Relaxed point defects in SbK5Mo4O16 (P-1)

Each is one defect in a periodic cell, named by the atoms that it adds and removes. Nearby atoms may have rearranged, and its site needn't be the most stable one. Unless it was free, the lattice is the bulk crystal's, which may come from another functional.

One O vacancy (K20Mo16O63Sb4), relaxed in r2SCAN:
103
Lattice="-5.9928 2.8676 -9.3072 -4.767 -3.9181 -18.6128 -24.0036 -3.918 -18.6135" pbc="T T T"
O -34.029 -4.545 -44.111
O -31.356 -4.202 -42.313
O -29.502 -6.233 -37.54
O -29.59 -3.183 -37.005
K -27.349 -4.886 -36.658
Mo -30.66 -3.817 -35.775
O -25.157 -5.15 -35.107
K -24.33 -2.555 -34.972
O -31.107 -2.542 -34.651
O -28.016 -3.15 -34.607
O -21.499 -2.56 -34.634
Mo -24.238 -6.111 -33.964
K -27.732 -5.397 -33.089
O -23.277 -5.077 -32.944
O -25.827 -3.975 -32.173
K -21.476 -3.459 -32.056
O -20.646 -5.819 -31.239
Mo -24.985 -2.827 -31.176
O -19.038 -3.562 -30.377
O -26.279 -1.775 -30.392
O -16.628 -1.637 -30.378
K -24.821 -6.315 -30.276
O -28.734 -3.558 -30.329
Sb -28.413 -1.575 -30.198
Sb -18.804 -1.568 -30.124
O -24.039 -3.7 -29.986
Mo -18.539 -5.067 -29.364
O -26.674 -4.55 -28.572
O -19.79 -5.758 -28.344
O -17.266 -4.53 -28.323
K -21.914 -3.925 -28.308
O -23.177 -1.311 -28.322
O -13.611 -1.307 -28.324
O -19.716 -2.641 -27.514
K -15.423 -2.96 -27.271
K -25.017 -2.885 -27.296
Mo -28.245 -1.699 -26.544
Mo -18.711 -1.726 -26.4
O -22.874 -3.292 -25.568
O -13.268 -3.298 -25.559
O -27.229 -2.787 -25.607
O -17.619 -2.786 -25.513
Sb -22.097 -0.568 -25.448
O -19.732 -0.76 -25.247
Mo -21.97 -4.427 -24.578
Mo -12.318 -4.363 -24.54
O -20.326 -3.888 -24.515
O -10.688 -3.768 -24.548
O -16.889 -0.285 -23.674
K -25.375 -2.927 -23.626
K -15.637 -2.944 -23.635
O -12.046 -0.591 -23.643
K -18.841 -2.158 -22.963
O -22.723 -4.458 -22.892
K -9.452 -2.013 -22.896
O -17.874 -4.735 -22.832
O -13.025 -4.283 -22.829
Mo -22.345 -0.618 -22.476
O -23.986 -1.067 -22.141
O -14.42 -1.162 -22.023
O -21.253 -1.834 -21.884
Mo -12.791 -0.576 -21.941
O -15.064 -4.335 -21.022
O -17.095 -2.161 -20.973
O -7.52 -2.141 -20.985
O -11.89 -1.676 -20.922
Mo -16.092 -3.225 -19.995
Mo -6.532 -3.224 -20.015
K -19.362 -1.999 -19.328
K -9.787 -2.074 -19.196
O -15.048 -2.303 -18.943
O -15.175 0.682 -18.318
O -21.197 -3.58 -18.235
O -11.717 -3.544 -18.078
K -12.89 -0.937 -18.072
O -8.104 -0.417 -17.951
O -17.718 -0.456 -17.919
Mo -16.275 0.052 -17.107
O -10.648 -1.282 -16.491
Sb -6.357 -3.382 -16.345
O -18.284 -3.3 -16.21
O -6.056 -1.387 -16.175
K -9.964 1.345 -16.226
O -8.47 -3.272 -16.066
O -15.7 -1.407 -16.082
O -13.585 0.805 -15.89
Mo -9.755 -2.191 -15.293
K -13.306 -1.45 -14.404
O -8.916 -1.086 -14.245
O -11.465 0.147 -13.637
K -7.053 0.437 -13.409
Mo -10.605 1.193 -12.549
O -3.715 -2.416 -11.851
O -6.792 -1.841 -11.93
O -13.089 -2.394 -11.77
K -10.341 -2.412 -11.598
O -9.77 0.234 -11.338
Mo -4.134 -1.13 -10.731
K -7.51 -0.083 -9.764
O -5.207 -1.74 -9.491
O -5.28 1.338 -9.041
O -3.434 -0.722 -4.141
O -0.726 -0.384 -2.427
